Relaxed structures from a DFT study of these cases:
- a Si vacancy with added H near the interface of SiO2 on the polar faces of 4H-SiC
- a Si vacancy near the interface of SiO2 on the polar faces of 4H-SiC

They can include metastable forms and reference structures, such as a clean host or a free molecule. Learned potentials proposed many of the starting structures, and made any amorphous part.

A periodic cell (C91H9O63Si119, net moment 1 μB), relaxed in r2SCAN:
282
Lattice="11.0972 0 0 -0.4268 11.089 0 -0.8096 0.6209 25.9901" pbc="T T T"
C 4.06 4.633 0.494
C 4.929 1.632 0.635
C 3.17 7.623 0.617
C 10.849 0.108 0.75
C 7.959 1.038 0.723
C 1.884 2.38 0.745
C 0.97 5.298 0.715
C 6.157 6.86 0.688
C 8.275 9.024 0.69
C 2.316 10.557 0.745
C 10.012 3.048 0.771
C 7.031 3.886 0.764
C 9.182 6.063 0.803
C 0.182 8.286 0.79
C 5.302 9.813 0.77
Si 3.624 2.895 1.221
Si 2.753 5.85 1.158
Si 6.594 2.172 1.334
Si 5.737 5.127 1.282
Si 7.852 7.318 1.34
Si 4.877 8.082 1.321
Si 1.894 8.815 1.33
Si 7.032 10.318 1.257
Si 4.032 11.04 1.349
Si 1.457 0.659 1.365
Si 0.603 3.576 1.37
Si 8.736 4.314 1.378
Si -0.227 6.582 1.422
Si 9.982 9.496 1.363
Si 9.631 1.362 1.481
C 3.618 2.894 3.148
C 2.749 5.84 3.113
C 1.467 0.666 3.245
C 6.594 2.147 3.222
C 0.617 3.606 3.249
C 5.728 5.108 3.183
C 7.875 7.316 3.223
C 4.878 8.069 3.204
C 1.904 8.803 3.22
C 9.999 9.518 3.245
C 7.033 10.308 3.179
C 4.034 11.033 3.229
C 9.6 1.385 3.317
C 8.735 4.353 3.251
C -0.222 6.568 3.275
Si 6.17 0.426 3.849
Si 3.183 1.175 3.843
Si 5.308 3.382 3.828
Si 2.339 4.121 3.807
Si 7.438 5.591 3.843
Si 4.448 6.338 3.811
Si 1.495 7.069 3.838
Si 6.59 8.568 3.825
Si 0.209 1.892 3.908
Si 8.297 2.629 3.879
Si 10.444 4.841 3.881
Si 9.582 7.802 3.876
Si 3.606 9.303 3.853
Si 0.617 10.024 3.866
Si 8.726 10.748 3.886
C 6.17 0.414 5.743
C 3.182 1.169 5.747
C 5.311 3.374 5.729
C 2.341 4.119 5.718
C 7.442 5.593 5.735
C 4.454 6.34 5.716
C 1.493 7.071 5.734
C 6.59 8.563 5.727
C 3.608 9.301 5.749
C 0.199 1.895 5.784
C 8.296 2.63 5.762
C 10.442 4.848 5.761
C 9.587 7.806 5.758
C 0.619 10.029 5.76
C 8.724 10.753 5.768
Si 5.728 5.103 6.345
Si 7.868 7.327 6.35
Si 1.48 0.666 6.394
Si 9.578 1.394 6.38
Si 6.585 2.134 6.371
Si 3.611 2.888 6.376
Si 0.639 3.626 6.373
Si 8.727 4.36 6.368
Si 2.761 5.836 6.364
Si -0.216 6.577 6.365
Si 4.885 8.064 6.364
Si 1.904 8.799 6.373
Si 10.01 9.53 6.391
Si 7.016 10.277 6.386
Si 4.036 11.025 6.38
C 8.73 4.36 8.248
C 5.724 5.102 8.223
C -0.211 6.583 8.245
C 7.868 7.336 8.222
C 1.479 0.67 8.286
C 9.577 1.393 8.255
C 6.582 2.125 8.257
C 3.612 2.883 8.278
C 0.643 3.627 8.253
C 2.759 5.831 8.256
C 4.888 8.064 8.276
C 1.903 8.803 8.258
C 10.01 9.536 8.279
C 7.016 10.281 8.276
C 4.034 11.022 8.274
Si 6.991 3.857 8.837
Si 9.162 6.119 8.829
Si 7.875 0.916 8.915
Si 4.882 1.651 8.935
Si 1.909 2.401 8.92
Si 10.038 3.109 8.851
Si 4.034 4.607 8.907
Si 1.055 5.345 8.906
Si 6.172 6.819 8.865
Si 3.177 7.559 8.886
Si 0.201 8.304 8.899
Si 8.294 9.047 8.902
Si 5.311 9.792 8.917
Si 2.334 10.522 8.91
Si -0.664 11.267 8.906
C 10.048 3.099 10.714
C 6.986 3.835 10.692
C 9.17 6.126 10.683
C 6.309 6.682 10.711
C 2.995 7.505 10.733
C 7.883 0.92 10.832
C 1.906 2.41 10.829
C 4.037 4.602 10.821
C 1.048 5.334 10.821
C 0.19 8.305 10.795
C 8.295 9.052 10.803
C 5.325 9.852 10.806
C 2.328 10.531 10.804
C -0.668 11.279 10.8
C 4.878 1.652 10.87
Si 8.73 4.36 11.11
H 5.091 8.842 11.166
Si 1.471 0.679 11.414
Si 5.759 5.073 11.411
Si -0.247 6.566 11.405
Si 7.89 7.319 11.422
Si 1.899 8.819 11.437
Si 10.011 9.552 11.403
Si 9.587 1.431 11.456
Si 6.606 2.155 11.456
Si 3.599 2.898 11.501
Si 0.601 3.619 11.46
Si 2.772 5.827 11.466
Si 7.025 10.282 11.461
Si 4.017 11.004 11.491
C 8.737 4.349 12.836
C 1.477 0.684 13.273
C 5.815 5.083 13.292
C -0.277 6.54 13.309
C 7.904 7.283 13.323
C 1.888 8.804 13.313
C 10.02 9.566 13.272
C 9.588 1.461 13.437
C 6.622 2.177 13.389
C 0.567 3.631 13.417
C 2.791 5.862 13.366
C 7.027 10.282 13.359
C 4.017 10.989 13.417
C 3.583 2.925 13.467
Si 7.638 5.444 13.82
C 4.931 8.073 13.804
Si 8.357 2.885 13.891
Si 10.198 4.799 13.862
Si 1.431 7.076 13.908
Si 9.613 7.825 13.87
Si 0.618 10.054 13.897
Si 8.741 10.79 13.948
Si 6.169 0.432 13.983
Si 3.161 1.157 13.973
Si 0.228 1.881 14.006
Si 5.348 3.405 13.976
Si 4.548 6.277 13.97
Si 2.249 4.198 14.052
Si 6.703 8.547 14.059
Si 3.531 9.256 14.108
C 8.723 4.409 15.162
H 1.282 7.137 15.357
O 9.605 7.973 15.503
O 0.659 10.225 15.544
O 6.052 0.443 15.6
O 2.957 1.036 15.606
O 5.514 3.575 15.614
O 4.75 6.082 15.6
O 8.789 10.551 15.585
O 0.435 1.67 15.669
O 1.998 4.48 15.671
O 7.076 8.591 15.679
O 3.232 9.011 15.726
Si 1.533 0.55 16.238
H 8.705 4.447 16.248
Si 8.576 9.043 16.177
Si 5.174 4.844 16.56
H 10.397 1.76 17.095
Si 2.399 5.112 17.119
O 2.453 6.73 17.129
Si 6.216 0.772 17.16
Si 3.05 8.244 17.16
O 7.45 1.803 17.32
O 3.864 4.508 17.448
O 6.268 5.228 17.679
O 8.843 8.992 17.745
O 4.886 1.493 17.76
O 4.536 8.195 17.784
O 1.238 11.488 17.837
O 6.07 10.433 17.887
O 10.016 1.539 17.957
O 2.053 9.063 18.139
O 1.485 4.559 18.336
Si 8.609 2.165 18.39
O 8.73 3.787 18.527
Si 5.58 9.078 18.633
O 8.958 6.498 18.709
Si 8.412 8.008 18.953
O 6.798 8.087 19.01
Si 1.465 10.322 18.971
Si 4.548 2.217 19.176
O 2.98 2.582 19.315
Si 5.881 5.033 19.283
O 5.468 3.488 19.486
Si 8.707 5.092 19.491
Si 1.87 3.692 19.668
H 4.84 5.952 19.733
O 0.043 10.05 19.675
O 8.158 1.46 19.778
O 4.852 9.536 19.989
O 7.234 5.242 20.148
O 0.514 2.991 20.214
O 2.501 10.662 20.192
O 4.973 1.142 20.296
O 9.036 8.597 20.31
O 9.807 4.886 20.65
Si 4.058 10.748 20.681
Si 10.078 9.71 20.843
O 2.422 4.656 20.88
Si 8.655 1.182 21.285
Si -0.526 3.614 21.306
O 9.239 11.003 21.335
O 9.499 2.498 21.735
O 1.047 6.711 21.751
O -0.232 9.043 22.092
O 7.335 0.944 22.21
Si 1.644 5.26 22.176
O 4.52 10.653 22.232
O 0.403 4.231 22.506
Si 0.19 7.646 22.759
Si 5.616 11.522 23.069
O 9.96 6.802 23.196
O 2.531 5.524 23.505
O 5.211 1.568 23.828
O 8.831 4.46 24.088
O 1.139 7.915 24.05
O 4.099 3.701 24.211
O 9.766 2.031 24.308
O 5.082 5.987 24.302
O 3.935 8.179 24.26
O 6.676 8.247 24.267
O 2.387 10.114 24.323
O 8.708 10.373 24.323
O 6.162 10.656 24.307
O -0.003 11.234 24.321
O 2.614 1.584 24.357
Si 9.587 5.877 24.462
Si 3.678 5.178 24.599
Si 4.066 2.206 24.743
Si 5.321 7.511 24.81
Si 2.441 8.56 24.759
Si 7.316 9.669 24.828
Si 1.497 11.316 24.893
Si 9.631 11.624 24.876
Si 8.797 3.121 25.034
O 7.444 2.14 25.313
O -0.096 5.662 25.274
O 8.544 6.763 25.344
H 0.992 3.012 25.64
H 6.255 4.496 25.66
H -0.647 8.86 25.684
H 4.46 10.445 25.668

A periodic cell (C91H9O63Si119, charge -2, net moment 1 μB), relaxed in r2SCAN:
282
Lattice="11.0972 0 0 -0.4268 11.089 0 -0.8096 0.6209 25.9901" pbc="T T T"
C 4.059 4.632 0.497
C 4.931 1.631 0.638
C 3.169 7.622 0.62
C 7.96 1.038 0.726
C 1.884 2.379 0.748
C 0.971 5.297 0.72
C 6.157 6.859 0.69
C 8.274 9.024 0.691
C 2.316 10.557 0.748
C 10.849 0.108 0.752
C 10.013 3.049 0.773
C 7.032 3.886 0.767
C 9.181 6.063 0.805
C 0.181 8.285 0.791
C 5.302 9.813 0.77
Si 3.623 2.894 1.233
Si 2.752 5.849 1.172
Si 6.596 2.171 1.345
Si 5.738 5.125 1.293
Si 7.853 7.317 1.35
Si 4.877 8.083 1.331
Si 1.893 8.814 1.341
Si 7.031 10.317 1.27
Si 1.458 0.658 1.376
Si 0.605 3.575 1.381
Si 8.736 4.314 1.388
Si -0.227 6.581 1.431
Si 9.982 9.495 1.373
Si 4.033 11.039 1.359
Si 9.631 1.362 1.491
C 3.619 2.894 3.15
C 2.749 5.839 3.115
C 1.467 0.665 3.248
C 6.594 2.146 3.224
C 5.728 5.106 3.184
C 7.876 7.315 3.223
C 4.878 8.068 3.204
C 1.904 8.801 3.22
C 9.999 9.517 3.246
C 7.034 10.308 3.18
C 4.034 11.032 3.229
C 9.601 1.385 3.319
C 0.617 3.605 3.251
C 8.735 4.351 3.253
C -0.222 6.567 3.277
Si 5.309 3.38 3.842
Si 2.34 4.12 3.822
Si 4.448 6.337 3.825
Si 6.59 8.567 3.838
Si 6.17 0.424 3.863
Si 3.183 1.174 3.857
Si 0.209 1.891 3.921
Si 8.297 2.628 3.893
Si 10.444 4.841 3.894
Si 7.438 5.59 3.855
Si 1.496 7.068 3.853
Si 9.583 7.801 3.888
Si 3.606 9.302 3.867
Si 0.618 10.023 3.88
Si 8.726 10.747 3.898
C 6.17 0.411 5.745
C 3.183 1.168 5.747
C 5.312 3.372 5.731
C 2.342 4.118 5.72
C 7.442 5.592 5.736
C 4.454 6.339 5.714
C 1.494 7.069 5.737
C 6.59 8.562 5.723
C 3.608 9.299 5.747
C 0.199 1.894 5.787
C 8.296 2.628 5.766
C 10.442 4.847 5.765
C 9.589 7.805 5.759
C 0.621 10.027 5.762
C 8.726 10.752 5.768
Si 1.482 0.664 6.409
Si 9.578 1.391 6.395
Si 6.583 2.129 6.388
Si 3.611 2.886 6.392
Si 0.64 3.626 6.388
Si 8.725 4.36 6.382
Si 5.726 5.104 6.361
Si 2.765 5.838 6.388
Si -0.213 6.578 6.382
Si 7.867 7.328 6.364
Si 4.884 8.064 6.388
Si 1.91 8.796 6.398
Si 10.013 9.53 6.406
Si 7.016 10.271 6.405
Si 4.035 11.018 6.401
C 5.722 5.102 8.224
C -0.209 6.583 8.249
C 7.868 7.336 8.221
C 1.478 0.669 8.288
C 9.575 1.391 8.258
C 6.58 2.12 8.262
C 3.613 2.879 8.281
C 0.642 3.628 8.256
C 8.728 4.36 8.25
C 2.762 5.832 8.26
C 4.885 8.063 8.26
C 1.91 8.799 8.264
C 10.015 9.534 8.28
C 7.021 10.274 8.272
C 4.031 11.014 8.273
Si 6.984 3.857 8.847
Si 9.16 6.123 8.838
Si 7.869 0.903 8.934
Si 1.909 2.399 8.928
Si 10.037 3.108 8.859
Si 4.031 4.61 8.917
Si 1.064 5.35 8.926
Si 6.159 6.833 8.885
Si 0.212 8.305 8.919
Si 8.292 9.048 8.908
Si 2.339 10.514 8.921
Si -0.663 11.266 8.914
Si 4.878 1.634 8.955
Si 3.189 7.559 8.966
Si 5.314 9.779 8.982
C 10.046 3.102 10.716
C 6.979 3.836 10.696
C 9.171 6.129 10.685
C 6.298 6.699 10.705
C 7.902 0.932 10.839
C 1.9 2.408 10.831
C 4.026 4.609 10.819
C 1.04 5.32 10.829
C 3.06 7.516 10.759
C 0.181 8.314 10.805
C 8.295 9.059 10.799
C 5.353 9.917 10.775
C 2.327 10.524 10.803
C -0.666 11.282 10.802
C 4.862 1.664 10.878
Si 8.723 4.365 11.105
Si 1.481 0.667 11.408
Si 6.6 2.149 11.444
Si 5.75 5.1 11.391
Si 2.774 5.889 11.432
Si -0.244 6.569 11.395
Si 7.867 7.326 11.398
Si 1.943 8.77 11.406
Si 10.005 9.547 11.396
Si 6.975 10.269 11.43
Si 9.588 1.435 11.45
Si 3.597 2.911 11.491
Si 0.596 3.622 11.454
Si 4.053 10.954 11.459
H 4.934 8.178 12.523
C 8.732 4.35 12.832
C 1.475 0.682 13.274
C 5.805 5.091 13.286
C -0.283 6.541 13.307
C 7.895 7.288 13.312
C 1.886 8.801 13.308
C 10.013 9.568 13.272
C 9.586 1.463 13.437
C 6.616 2.178 13.387
C 0.562 3.63 13.42
C 2.782 5.863 13.364
C 7.022 10.285 13.352
C 4.016 10.984 13.414
C 3.577 2.927 13.463
C 4.923 8.078 13.63
Si 7.628 5.452 13.802
Si 8.35 2.885 13.88
Si 10.193 4.803 13.853
Si 4.54 6.304 13.948
Si 1.429 7.078 13.897
Si 9.601 7.824 13.853
Si 0.62 10.043 13.881
Si 8.727 10.789 13.93
Si 6.163 0.426 13.96
Si 3.167 1.151 13.954
Si 0.224 1.88 13.994
Si 5.342 3.413 13.956
Si 2.249 4.205 14.033
Si 6.672 8.548 14.029
Si 3.541 9.24 14.087
C 8.715 4.412 15.154
H 1.268 7.136 15.348
O 9.579 7.967 15.495
O 0.662 10.217 15.54
O 6.055 0.447 15.592
O 2.957 1.041 15.599
O 5.5 3.588 15.606
O 4.749 6.116 15.593
O 8.769 10.55 15.579
O 0.424 1.664 15.671
O 2.006 4.469 15.672
O 7.039 8.588 15.666
O 3.255 9.006 15.723
Si 8.543 9.039 16.146
Si 1.534 0.547 16.213
H 8.697 4.452 16.24
Si 5.17 4.869 16.531
Si 6.207 0.772 17.14
H 10.389 1.723 17.063
Si 2.404 5.118 17.101
O 2.446 6.734 17.138
Si 3.051 8.245 17.138
O 7.434 1.808 17.332
O 3.874 4.532 17.452
O 6.268 5.24 17.664
O 8.815 8.992 17.724
O 4.877 1.49 17.755
O 4.524 8.19 17.805
O 1.238 11.492 17.824
O 10.015 1.548 17.943
O 6.058 10.44 17.891
O 2.057 9.061 18.136
O 1.492 4.569 18.333
Si 8.608 2.165 18.378
O 8.729 3.786 18.537
Si 5.573 9.081 18.628
O 8.953 6.501 18.711
Si 8.404 8.015 18.933
Si 1.471 10.328 18.948
O 6.791 8.092 19.021
Si 4.547 2.223 19.161
O 2.979 2.587 19.319
Si 5.871 5.041 19.256
O 5.466 3.494 19.477
Si 8.695 5.096 19.487
Si 1.871 3.703 19.656
H 4.834 5.956 19.721
O 0.054 10.058 19.675
O 8.17 1.46 19.775
O 4.862 9.545 19.997
O 7.219 5.247 20.138
O 0.512 3.007 20.208
O 2.505 10.671 20.178
O 4.975 1.156 20.293
O 9.039 8.605 20.29
O 9.79 4.891 20.657
Si 4.059 10.76 20.671
Si 10.082 9.711 20.83
O 2.423 4.657 20.882
Si 8.661 1.182 21.28
Si -0.53 3.621 21.299
O 9.244 11.001 21.336
O 9.507 2.495 21.735
O 1.046 6.71 21.752
O -0.238 9.037 22.084
O 7.338 0.948 22.206
Si 1.645 5.258 22.176
O 4.514 10.67 22.228
O 0.4 4.234 22.502
Si 0.188 7.645 22.76
Si 5.616 11.529 23.067
O 9.96 6.8 23.199
O 2.529 5.522 23.506
O 5.216 1.577 23.829
O 1.139 7.918 24.046
O 8.837 4.456 24.087
O 4.092 3.7 24.212
O 9.768 2.031 24.31
O 5.077 5.989 24.3
O 3.932 8.178 24.261
O 6.67 8.25 24.268
O 2.382 10.113 24.325
O 8.706 10.376 24.324
O 6.162 10.656 24.297
O -0.002 11.236 24.323
O 2.62 1.578 24.356
Si 9.588 5.875 24.468
Si 3.674 5.178 24.609
Si 4.069 2.207 24.752
Si 5.318 7.511 24.819
Si 2.44 8.559 24.769
Si 7.313 9.671 24.834
Si 1.497 11.316 24.902
Si 9.632 11.624 24.885
Si 8.8 3.121 25.042
O 7.447 2.14 25.313
O -0.094 5.668 25.275
O 8.538 6.756 25.343
H 0.992 3.012 25.644
H 6.256 4.494 25.663
H -0.648 8.859 25.686
H 4.46 10.446 25.669

A periodic cell (C91H9O63Si119, charge -1, net moment 2 μB), relaxed in r2SCAN:
282
Lattice="11.0972 0 0 -0.4268 11.089 0 -0.8096 0.6209 25.9901" pbc="T T T"
C 4.06 4.633 0.494
C 4.93 1.632 0.636
C 3.17 7.623 0.617
C 7.959 1.038 0.724
C 1.884 2.38 0.746
C 0.971 5.298 0.717
C 6.157 6.86 0.688
C 8.274 9.024 0.69
C 2.316 10.557 0.746
C 10.849 0.109 0.751
C 10.012 3.049 0.772
C 7.032 3.887 0.765
C 9.182 6.063 0.803
C 0.181 8.285 0.789
C 5.302 9.813 0.769
Si 3.623 2.896 1.227
Si 2.752 5.85 1.164
Si 6.595 2.172 1.34
Si 5.738 5.126 1.287
Si 7.853 7.318 1.344
Si 4.877 8.083 1.324
Si 1.893 8.815 1.334
Si 7.032 10.318 1.263
Si 1.458 0.659 1.37
Si 0.604 3.576 1.375
Si 8.736 4.314 1.383
Si -0.227 6.582 1.426
Si 9.982 9.496 1.368
Si 4.032 11.04 1.353
Si 9.631 1.362 1.486
C 3.619 2.895 3.149
C 2.749 5.84 3.113
C 1.466 0.666 3.246
C 6.594 2.147 3.223
C 5.728 5.107 3.182
C 7.876 7.316 3.222
C 4.878 8.069 3.202
C 1.903 8.802 3.218
C 9.999 9.518 3.245
C 7.034 10.309 3.179
C 4.034 11.033 3.228
C 9.601 1.385 3.318
C 0.617 3.606 3.25
C 8.735 4.352 3.252
C -0.222 6.568 3.276
Si 3.183 1.175 3.849
Si 5.309 3.382 3.836
Si 2.339 4.122 3.815
Si 7.438 5.591 3.849
Si 4.448 6.338 3.816
Si 1.496 7.069 3.845
Si 6.591 8.568 3.829
Si 6.17 0.426 3.855
Si 0.209 1.893 3.915
Si 8.297 2.629 3.886
Si 10.444 4.841 3.887
Si 9.583 7.802 3.881
Si 3.606 9.303 3.857
Si 0.617 10.024 3.872
Si 8.726 10.748 3.891
C 6.169 0.413 5.743
C 3.182 1.17 5.746
C 5.312 3.374 5.73
C 2.342 4.12 5.72
C 7.442 5.593 5.735
C 4.454 6.339 5.712
C 1.494 7.071 5.736
C 6.591 8.562 5.721
C 3.608 9.3 5.744
C 0.199 1.896 5.786
C 8.296 2.63 5.764
C 10.442 4.848 5.763
C 9.588 7.806 5.758
C 0.62 10.029 5.76
C 8.725 10.753 5.767
Si 1.48 0.667 6.401
Si 9.577 1.393 6.388
Si 6.584 2.132 6.38
Si 3.612 2.888 6.384
Si 0.639 3.627 6.381
Si 8.726 4.361 6.375
Si 5.727 5.105 6.355
Si 2.764 5.839 6.376
Si -0.214 6.578 6.373
Si 7.868 7.327 6.358
Si 4.886 8.063 6.367
Si 1.907 8.799 6.383
Si 10.011 9.53 6.398
Si 7.016 10.273 6.393
Si 4.034 11.022 6.386
C 8.729 4.36 8.249
C 5.724 5.104 8.225
C -0.209 6.584 8.247
C 7.868 7.336 8.221
C 1.477 0.671 8.287
C 9.575 1.392 8.257
C 6.58 2.122 8.26
C 3.613 2.882 8.28
C 0.643 3.63 8.256
C 2.762 5.836 8.26
C 4.889 8.06 8.255
C 1.907 8.803 8.259
C 10.013 9.536 8.279
C 7.018 10.275 8.272
C 4.029 11.018 8.27
Si 6.986 3.858 8.845
Si 9.161 6.122 8.836
Si 7.87 0.908 8.924
Si 4.88 1.642 8.944
Si 1.909 2.402 8.924
Si 10.037 3.109 8.855
Si 4.036 4.61 8.913
Si 1.061 5.35 8.916
Si 6.167 6.828 8.891
Si 3.191 7.567 8.917
Si 0.207 8.305 8.907
Si 8.293 9.044 8.904
Si 5.307 9.777 8.933
Si 2.334 10.52 8.913
Si -0.665 11.267 8.91
C 10.049 3.099 10.716
C 6.982 3.834 10.696
C 9.175 6.127 10.686
C 6.279 6.721 10.714
C 3.047 7.531 10.745
C 7.887 0.917 10.836
C 1.904 2.412 10.83
C 4.037 4.605 10.821
C 1.056 5.336 10.826
C 0.191 8.308 10.799
C 8.3 9.049 10.8
C 5.338 9.923 10.764
C 2.319 10.532 10.802
C -0.669 11.28 10.801
C 4.87 1.653 10.874
Si 8.726 4.363 11.108
Si 1.471 0.678 11.411
Si 5.762 5.106 11.396
Si -0.245 6.567 11.4
Si 7.865 7.313 11.402
Si 1.92 8.804 11.425
Si 10.01 9.548 11.4
Si 9.586 1.43 11.454
Si 6.603 2.151 11.451
Si 3.599 2.905 11.497
Si 0.602 3.625 11.457
Si 2.786 5.86 11.453
Si 7.006 10.257 11.451
Si 4.019 10.973 11.483
H 4.951 8.154 12.543
C 8.736 4.347 12.834
C 1.476 0.683 13.274
C 5.811 5.089 13.29
C -0.279 6.54 13.308
C 7.898 7.283 13.316
C 1.889 8.803 13.312
C 10.017 9.565 13.272
C 9.586 1.46 13.438
C 6.619 2.176 13.389
C 0.566 3.631 13.418
C 2.792 5.865 13.367
C 7.023 10.277 13.356
C 4.015 10.982 13.418
C 3.581 2.925 13.465
C 4.926 8.076 13.645
Si 7.633 5.447 13.81
Si 8.354 2.884 13.886
Si 10.196 4.8 13.858
Si 1.43 7.077 13.902
Si 9.604 7.822 13.859
Si 0.619 10.048 13.89
Si 8.733 10.786 13.938
Si 6.166 0.427 13.971
Si 3.164 1.153 13.965
Si 0.226 1.88 14
Si 5.347 3.412 13.965
Si 2.251 4.202 14.041
Si 4.551 6.297 13.968
Si 6.681 8.538 14.046
Si 3.542 9.238 14.106
C 8.721 4.408 15.159
H 1.277 7.138 15.353
O 9.585 7.967 15.498
O 0.661 10.22 15.543
O 6.053 0.44 15.595
O 2.957 1.038 15.603
O 5.505 3.586 15.61
O 4.757 6.11 15.603
O 8.771 10.545 15.581
O 0.429 1.667 15.67
O 2.005 4.476 15.67
O 7.047 8.583 15.674
O 3.25 9.001 15.729
Si 1.533 0.548 16.226
H 8.704 4.447 16.245
Si 8.55 9.035 16.16
Si 5.173 4.862 16.546
Si 6.21 0.767 17.149
H 10.39 1.739 17.078
Si 2.401 5.114 17.11
O 2.446 6.731 17.136
Si 3.05 8.242 17.153
O 7.44 1.801 17.326
O 3.87 4.523 17.45
O 6.269 5.235 17.674
O 8.822 8.988 17.733
O 4.88 1.486 17.757
O 4.528 8.187 17.803
O 1.237 11.49 17.831
O 10.014 1.54 17.949
O 6.061 10.432 17.889
O 2.054 9.062 18.138
O 1.488 4.56 18.333
Si 8.606 2.162 18.384
O 8.727 3.783 18.533
Si 5.575 9.076 18.635
O 8.954 6.496 18.71
Si 8.406 8.009 18.944
O 6.793 8.087 19.022
Si 1.468 10.325 18.96
Si 4.548 2.217 19.167
O 2.981 2.583 19.317
Si 5.877 5.035 19.271
O 5.469 3.487 19.478
Si 8.7 5.091 19.49
Si 1.871 3.695 19.661
H 4.837 5.949 19.731
O 0.048 10.054 19.674
O 8.162 1.457 19.776
O 4.857 9.54 19.997
O 7.227 5.241 20.145
O 0.514 2.996 20.211
O 2.502 10.667 20.186
O 4.974 1.148 20.294
O 9.039 8.598 20.299
O 9.8 4.886 20.652
Si 4.058 10.754 20.678
Si 10.08 9.709 20.836
O 2.422 4.655 20.88
Si 8.657 1.181 21.282
Si -0.528 3.615 21.302
O 9.24 11 21.335
O 9.503 2.495 21.734
O 1.046 6.709 21.75
O -0.235 9.039 22.088
O 7.336 0.945 22.208
Si 1.645 5.258 22.175
O 4.515 10.663 22.232
O 0.402 4.231 22.503
Si 0.189 7.645 22.759
Si 5.616 11.526 23.069
O 9.96 6.801 23.197
O 2.53 5.522 23.504
O 5.215 1.574 23.83
O 1.139 7.916 24.047
O 8.834 4.458 24.087
O 4.096 3.701 24.211
O 9.767 2.031 24.309
O 5.079 5.989 24.3
O 3.934 8.179 24.259
O 6.673 8.248 24.266
O 2.384 10.114 24.323
O 8.707 10.375 24.323
O 6.162 10.656 24.302
O -0.002 11.236 24.322
O 2.617 1.581 24.356
Si 9.588 5.877 24.465
Si 3.676 5.178 24.603
Si 4.068 2.207 24.747
Si 5.32 7.512 24.814
Si 2.441 8.56 24.763
Si 7.315 9.67 24.831
Si 1.497 11.316 24.897
Si 9.632 11.625 24.88
Si 8.799 3.121 25.038
O 7.446 2.14 25.313
O -0.095 5.665 25.274
O 8.541 6.76 25.343
H 0.992 3.013 25.641
H 6.256 4.495 25.661
H -0.648 8.86 25.684
H 4.46 10.446 25.667
